Relaxed structures from a DFT study of interstitial C in GaAl7N8 (Cm)

They can include metastable forms and reference structures, such as a clean host or a free molecule. Learned potentials proposed many of the starting structures, and made any amorphous part.

A periodic cell (Al28CGa4N32, charge -1, net moment 1 μB), relaxed in DD-RSH-CAM:
65
Lattice="-5.0094 -6.2314 -5.3961 5.0094 -6.2314 5.3961 -5.0098 -6.2314 5.3975" pbc="T T T"
Al -5.033 -7.737 -2.656
N -4.371 -9.326 -1.868
Al -2.468 -9.328 -1.87
N -4.412 -6.176 -1.79
Al -2.505 -6.171 -1.812
Al -2.391 -3.094 -1.803
N -1.956 -6.197 -0.053
N -6.913 -12.45 0.009
N -6.941 -9.325 -0.015
Ga -4.994 -9.326 -0.028
N -1.909 -9.325 -0.05
Ga -0.028 -6.264 -0.03
N -1.787 -3.095 -0.002
Al -2.509 -10.907 0.815
Al -2.512 -7.741 0.806
Al -7.495 -10.87 0.886
N -4.397 -10.923 0.881
N 0.637 -10.826 0.89
N 0.64 -7.825 0.887
N -4.399 -7.726 0.879
Al -2.397 -4.64 0.905
N 0.487 -4.781 1
N 0.503 -1.418 0.99
N -1.866 -7.706 2.54
N -1.869 -10.931 2.558
Al -4.965 -13.984 2.684
N -1.899 -14.002 2.743
N -6.869 -13.947 2.734
N -6.871 -10.887 2.669
Al -4.98 -10.886 2.674
Al 0.032 -10.858 2.676
Al -4.982 -7.762 2.673
Al 0.033 -7.788 2.673
Al -0.032 -4.684 2.748
N -1.906 -4.646 2.743
Al -2.478 -9.312 3.298
N -4.373 -9.323 3.514
N 0.748 -9.323 3.493
N -4.417 -15.557 3.584
Al -2.518 -15.555 3.597
N -4.36 -12.426 3.551
Al -2.472 -12.41 3.581
Al 2.505 -6.253 3.598
N -4.359 -6.224 3.55
Al -2.471 -6.239 3.58
N 0.597 -6.244 3.612
C -1.669 -9.28 4.984
Ga -5.03 -18.623 5.37
Al -5.006 -15.557 5.378
N -1.903 -12.427 5.406
Al 0.018 -12.39 5.405
Al -4.702 -9.332 5.447
Ga 0.187 -9.32 5.376
Al 0.018 -6.261 5.408
N 3.06 -6.221 5.355
N -2.755 -9.352 5.866
Al -2.484 -14.013 6.282
N 0.719 -10.928 6.34
Al 2.616 -7.78 6.304
N 0.729 -7.718 6.345
Al -2.633 -11.033 6.446
Al -2.614 -7.647 6.421
N -1.863 -13.994 8.067
N -1.86 -10.945 8.142
Al 0.043 -10.899 8.081

A periodic cell (Al28CGa4N32, charge -2), relaxed in DD-RSH-CAM:
65
Lattice="-5.0094 -6.2314 -5.3961 5.0094 -6.2314 5.3961 -5.0098 -6.2314 5.3975" pbc="T T T"
Al -5.044 -7.812 -2.724
Al -2.532 -9.397 -1.857
N -4.456 -6.222 -1.881
Al -2.577 -6.245 -1.863
N -4.451 -9.306 -1.767
N -2.12 -6.312 -0.085
Ga -0.141 -6.305 -0.103
N -2.032 -3.018 -0.083
Al -0.125 -3.035 -0.091
N -7.015 -9.307 0.043
Ga -5.072 -9.32 0.034
N -1.953 -9.35 -0.01
Al -0.046 -9.34 -0.014
Al -4.91 -6.222 -0.037
N -6.966 -12.472 0.054
Al -5.069 -12.476 0.056
C 0.023 -4.666 0.809
Al -7.56 -10.892 0.9
N -4.452 -10.927 0.933
Al -2.559 -10.896 0.877
N 0.565 -10.868 0.891
Al -2.563 -7.811 0.89
N 0.563 -7.822 0.893
N -4.433 -7.75 0.932
Al -2.198 -4.668 0.924
N 0.57 -1.577 0.888
N 1.276 -4.804 1.609
N -6.951 -14.041 2.675
Al -5.044 -14.039 2.685
N -1.925 -14.016 2.669
N -6.945 -10.895 2.693
Al -5.038 -10.898 2.718
N -1.944 -10.891 2.671
Al -0.047 -10.895 2.661
N -1.932 -7.788 2.68
Al -0.042 -7.757 2.679
Al -5.057 -7.744 2.68
N -2.024 -4.657 2.847
Al -0.075 -4.674 2.78
N -4.401 -12.488 3.492
N -4.447 -9.301 3.535
N 0.579 -9.342 3.492
Al 2.458 -9.304 3.538
Al 2.39 -6.129 3.475
N -4.399 -15.52 3.625
Al -2.532 -15.531 3.634
Al -2.499 -12.454 3.581
Al -2.54 -9.34 3.582
N -4.366 -6.27 3.583
Al -2.502 -6.255 3.64
N 0.479 -6.278 3.699
N -1.807 -12.468 5.331
N -1.903 -9.334 5.35
Ga 0.068 -9.348 5.362
N 2.986 -6.205 5.359
Ga 4.936 -6.22 5.366
Al -2.554 -13.928 6.284
N 0.67 -10.926 6.303
Al -2.548 -7.832 6.287
N 0.572 -7.763 6.329
Al 2.447 -7.753 6.271
Al -2.143 -10.909 6.374
N -1.953 -13.963 8.066
Al 0.184 -10.896 8.127
N -1.634 -10.884 8.229

A periodic cell (Al28CGa4N32, net moment 2 μB), relaxed in DD-RSH-CAM:
65
Lattice="-5.0094 -6.2314 -5.3961 5.0094 -6.2314 5.3961 -5.0098 -6.2314 5.3975" pbc="T T T"
Al -5.022 -7.756 -2.677
N -4.37 -9.326 -1.869
Al -2.469 -9.328 -1.837
N -4.419 -6.184 -1.807
Al -2.51 -6.158 -1.791
Al -2.396 -3.095 -1.845
N -6.916 -12.441 0.009
N -6.946 -9.325 -0.021
Ga -4.997 -9.327 -0.03
N -1.903 -9.325 -0.031
N -1.953 -6.182 -0.029
N -1.862 -3.094 -0.009
Al -2.502 -10.906 0.822
Al -2.506 -7.743 0.813
Al -7.498 -10.864 0.883
N -4.391 -10.921 0.884
N 0.632 -10.846 0.882
N 0.634 -7.805 0.88
N -4.395 -7.73 0.882
Al -2.447 -4.651 0.917
N 0.535 -4.694 0.946
N 0.548 -1.506 0.937
N -1.879 -10.917 2.581
N -1.877 -7.723 2.561
Al -4.986 -13.989 2.69
N -1.893 -14.003 2.728
N -6.869 -10.89 2.667
Al -4.982 -10.898 2.67
Al 0.025 -10.868 2.66
Al -4.984 -7.753 2.669
Al 0.025 -7.781 2.657
Al -0.022 -4.666 2.726
N -1.901 -4.648 2.725
N -6.887 -13.929 2.774
Al -2.515 -9.315 3.294
N 0.755 -9.325 3.445
N -4.361 -12.432 3.543
N -4.359 -6.22 3.542
N -4.421 -15.558 3.578
Al -2.52 -15.557 3.59
Al -2.475 -12.417 3.581
N -4.392 -9.325 3.56
Al 2.499 -6.267 3.62
Al -2.473 -6.236 3.58
N 0.59 -6.237 3.593
C -1.631 -9.246 4.967
Ga 0.275 -9.316 5.31
Ga -5.02 -18.648 5.361
Al -5.003 -15.558 5.375
Ga -5.029 -12.47 5.36
N -1.905 -12.435 5.403
Al 0.01 -12.408 5.392
Al -4.928 -9.33 5.412
Al 0.008 -6.244 5.396
N 3.064 -6.237 5.379
N -2.349 -9.356 6.054
Al -2.487 -14.019 6.278
N 0.669 -10.915 6.32
Al 2.569 -7.768 6.319
N 0.683 -7.727 6.328
Al -2.614 -11.083 6.478
Al -2.596 -7.603 6.452
N -1.861 -13.992 8.064
Al 0.02 -10.895 8.085
N -1.881 -10.962 8.185

A periodic cell (Al28CGa4N32, charge +1, net moment 1 μB), relaxed in HSE06:
65
Lattice="-5.0094 -6.2314 -5.3961 5.0094 -6.2314 5.3961 -5.0098 -6.2314 5.3975" pbc="T T T"
Al -4.93 -7.777 -2.621
Al -2.489 -9.355 -1.775
N -4.367 -9.349 -1.801
N -4.398 -6.204 -1.764
Al -2.513 -6.199 -1.779
Al -2.491 -3.104 -1.785
Al -5.181 -12.207 -0.173
N -1.938 -12.456 0.012
N -7.028 -12.404 -0.014
N -6.971 -9.332 0.036
Ga -5.025 -9.304 0.024
N -1.921 -9.341 0.028
Al -5.012 -6.242 0.03
N -1.972 -6.216 0.023
N -1.869 -3.112 0.008
Al -0.021 -9.353 0.071
Ga -0.03 -6.204 0.063
Al -7.556 -10.867 0.94
N -4.425 -10.924 0.92
Al -2.524 -10.911 0.914
N 0.589 -10.878 0.939
Al -2.514 -7.781 0.922
N 0.592 -7.807 0.938
N -4.404 -7.748 0.942
Al -2.52 -4.638 0.913
N 0.594 -4.623 0.932
N 0.568 -1.573 0.938
N -3.96 -14.053 1.418
N -6.9 -14.005 2.705
N -6.918 -10.898 2.716
Al -5.028 -10.906 2.708
N -1.922 -10.904 2.71
Al -0.019 -10.929 2.686
Al -5.045 -7.777 2.703
N -1.916 -7.78 2.719
Al -0.018 -7.776 2.71
N -1.921 -4.64 2.711
Al -0.018 -4.617 2.676
N -1.778 -14.012 2.826
Al -5.049 -14.012 2.993
N 0.615 -9.368 3.508
N -4.42 -6.22 3.539
N 0.576 -6.177 3.542
Al -2.508 -15.561 3.635
Al -2.479 -12.454 3.638
N -4.39 -12.425 3.636
N -4.449 -9.336 3.572
Al -2.568 -9.341 3.561
Al -2.545 -6.211 3.563
Al 2.487 -6.218 3.61
N -4.425 -15.599 3.686
Ga -0.177 -9.575 5.225
Ga -4.99 -18.659 5.372
N -1.907 -12.449 5.436
Al -4.971 -9.355 5.377
N -2.077 -9.372 5.38
C 0.257 -7.764 5.874
Al -2.523 -14.003 6.324
Al -2.543 -10.922 6.336
N 0.589 -10.923 6.322
Al -2.529 -7.77 6.293
Al 2.897 -7.788 6.397
N -1.931 -14.003 8.117
N -1.908 -10.895 8.114
Al -0.018 -10.883 8.108

A periodic cell (Al28CGa4N32, charge +1, net moment 1 μB), relaxed in DD-RSH-CAM:
65
Lattice="-5.0094 -6.2314 -5.3961 5.0094 -6.2314 5.3961 -5.0098 -6.2314 5.3975" pbc="T T T"
Al -4.933 -7.777 -2.623
Al -2.49 -9.356 -1.776
N -4.368 -9.347 -1.804
N -4.4 -6.204 -1.765
Al -2.514 -6.199 -1.779
Al -2.491 -3.104 -1.786
Al -5.183 -12.204 -0.174
N -1.938 -12.457 0.013
N -7.028 -12.403 -0.015
N -6.972 -9.331 0.036
Ga -5.023 -9.302 0.024
N -1.921 -9.341 0.028
Al -5.012 -6.244 0.031
N -1.973 -6.216 0.022
N -1.869 -3.113 0.009
Al -0.021 -9.353 0.071
Ga -0.028 -6.204 0.063
Al -7.557 -10.866 0.939
N -4.426 -10.923 0.92
Al -2.525 -10.911 0.914
N 0.59 -10.875 0.94
Al -2.515 -7.78 0.922
N 0.592 -7.809 0.941
N -4.404 -7.745 0.944
Al -2.52 -4.641 0.913
N 0.595 -4.621 0.933
N 0.57 -1.575 0.939
N -3.96 -14.05 1.419
N -6.899 -14.005 2.706
N -6.919 -10.899 2.716
Al -5.029 -10.907 2.707
N -1.921 -10.904 2.711
Al -0.018 -10.927 2.684
Al -5.044 -7.776 2.704
N -1.917 -7.78 2.718
Al -0.019 -7.777 2.711
N -1.92 -4.639 2.711
Al -0.017 -4.616 2.676
N -1.779 -14.012 2.822
Al -5.049 -14.013 2.995
N 0.615 -9.369 3.507
N -4.419 -6.22 3.538
N 0.575 -6.176 3.543
Al -2.507 -15.561 3.635
Al -2.479 -12.454 3.637
N -4.389 -12.426 3.634
N -4.448 -9.337 3.573
Al -2.568 -9.342 3.562
Al -2.545 -6.21 3.563
Al 2.486 -6.218 3.61
N -4.426 -15.598 3.686
Ga -0.175 -9.578 5.227
Ga -4.987 -18.658 5.373
N -1.908 -12.449 5.436
Al -4.971 -9.355 5.378
N -2.076 -9.373 5.38
C 0.261 -7.759 5.876
Al -2.524 -14.003 6.325
Al -2.544 -10.92 6.335
N 0.59 -10.928 6.324
Al -2.53 -7.772 6.294
Al 2.894 -7.789 6.395
N -1.93 -14.003 8.117
N -1.908 -10.895 8.114
Al -0.019 -10.885 8.108

A periodic cell (Al28CGa4N32, charge +1, atomic moments summing to 0.7 μB), relaxed in r2SCAN:
65
Lattice="-5.0094 -6.2314 -5.3961 5.0094 -6.2314 5.3961 -5.0098 -6.2314 5.3975" pbc="T T T"
Al -4.932 -7.776 -2.62
Al -2.483 -9.353 -1.773
N -4.361 -9.349 -1.806
N -4.395 -6.206 -1.761
Al -2.51 -6.197 -1.78
Al -2.494 -3.105 -1.784
Al -5.179 -12.212 -0.172
N -1.941 -12.459 0.013
N -7.028 -12.403 -0.015
N -6.974 -9.332 0.033
Ga -5.027 -9.306 0.022
N -1.921 -9.343 0.031
Al -5.014 -6.242 0.031
N -1.977 -6.212 0.023
N -1.87 -3.109 0.007
Al -0.022 -9.351 0.07
Ga -0.033 -6.204 0.06
Al -7.553 -10.866 0.942
N -4.42 -10.927 0.919
Al -2.521 -10.914 0.917
N 0.593 -10.873 0.94
Al -2.511 -7.78 0.921
N 0.598 -7.807 0.94
N -4.4 -7.747 0.942
Al -2.521 -4.634 0.912
N 0.598 -4.623 0.935
N 0.569 -1.578 0.941
N -3.963 -14.049 1.418
N -6.899 -14.003 2.703
N -6.914 -10.897 2.717
Al -5.025 -10.907 2.705
N -1.918 -10.901 2.712
Al -0.017 -10.933 2.686
Al -5.048 -7.775 2.701
N -1.917 -7.781 2.72
Al -0.02 -7.776 2.709
N -1.922 -4.643 2.709
Al -0.021 -4.616 2.678
N -1.778 -14.012 2.831
Al -5.046 -14.013 2.989
N 0.613 -9.368 3.504
N -4.42 -6.219 3.538
N 0.578 -6.178 3.54
Al -2.506 -15.563 3.631
Al -2.478 -12.452 3.637
N -4.386 -12.424 3.632
N -4.452 -9.334 3.571
Al -2.571 -9.342 3.562
Al -2.546 -6.212 3.564
Al 2.487 -6.219 3.612
N -4.422 -15.6 3.686
Ga -0.178 -9.572 5.228
Ga -4.99 -18.658 5.376
N -1.909 -12.451 5.436
Al -4.973 -9.358 5.377
N -2.083 -9.37 5.38
C 0.246 -7.766 5.869
Al -2.519 -14.004 6.326
Al -2.539 -10.923 6.335
N 0.59 -10.925 6.325
Al -2.528 -7.767 6.293
Al 2.887 -7.789 6.402
N -1.932 -14.004 8.12
N -1.911 -10.896 8.116
Al -0.021 -10.881 8.108

A periodic cell (Al28CGa4N32, charge -1, atomic moments summing to 0.6 μB), relaxed in r2SCAN:
65
Lattice="-5.0094 -6.2314 -5.3961 5.0094 -6.2314 5.3961 -5.0098 -6.2314 5.3975" pbc="T T T"
Al -4.981 -7.767 -2.723
Al -2.476 -6.196 -2.095
N -4.37 -6.207 -1.878
N -4.36 -9.309 -1.848
Al -2.472 -9.292 -1.815
Al -2.471 -3.126 -1.817
C -1.667 -6.162 -0.411
N -6.972 -9.312 -0.052
N -1.931 -12.441 -0.017
Ga -5.044 -9.385 -0.032
N -1.903 -9.313 0.007
N -1.902 -3.101 0.005
Al -4.709 -6.217 0.05
N -2.76 -6.237 0.474
Al -7.523 -10.861 0.804
N -4.368 -10.942 0.891
Al -2.482 -10.897 0.887
N 0.609 -10.838 0.878
N 0.727 -7.812 0.944
N 0.738 -4.601 0.949
N 0.613 -1.579 0.88
N -4.525 -7.902 0.999
Al -2.632 -7.923 1.049
Al -2.612 -4.528 1.021
N -6.875 -10.822 2.54
N -6.878 -14.046 2.559
Al -4.978 -13.974 2.68
N -1.86 -14.005 2.67
Al -4.978 -10.903 2.676
N -1.862 -10.877 2.672
Al 0.027 -10.881 2.673
Al -5.043 -7.802 2.749
N -1.856 -7.829 2.745
Al 0.044 -7.78 2.683
N -1.856 -4.601 2.73
Al 0.045 -4.638 2.682
N -4.263 -12.438 3.497
N 0.652 -9.341 3.546
N -4.369 -6.211 3.525
Al -2.468 -6.212 3.525
N -4.413 -15.524 3.608
Al -2.508 -15.521 3.581
Al -2.392 -12.442 3.594
N -4.412 -9.36 3.614
Al -2.507 -9.368 3.596
N 0.592 -6.209 3.584
Al 2.49 -6.208 3.594
N -1.907 -6.21 5.345
Al -4.993 -15.501 5.404
Ga -4.837 -12.434 5.383
N -1.776 -12.442 5.39
Al -4.993 -9.381 5.41
N -1.955 -9.338 5.357
Ga -0.025 -9.272 5.365
Al 0.002 -6.21 5.376
Al -2.509 -7.787 6.21
Al -2.391 -13.981 6.303
Al -2.386 -10.902 6.308
Al 2.525 -7.754 6.283
N 0.638 -7.709 6.289
N 0.502 -10.762 6.383
N -1.906 -13.995 8.142
N -1.899 -10.884 8.144
Al -0.024 -10.852 8.136
Ga 0.016 -12.441 10.765
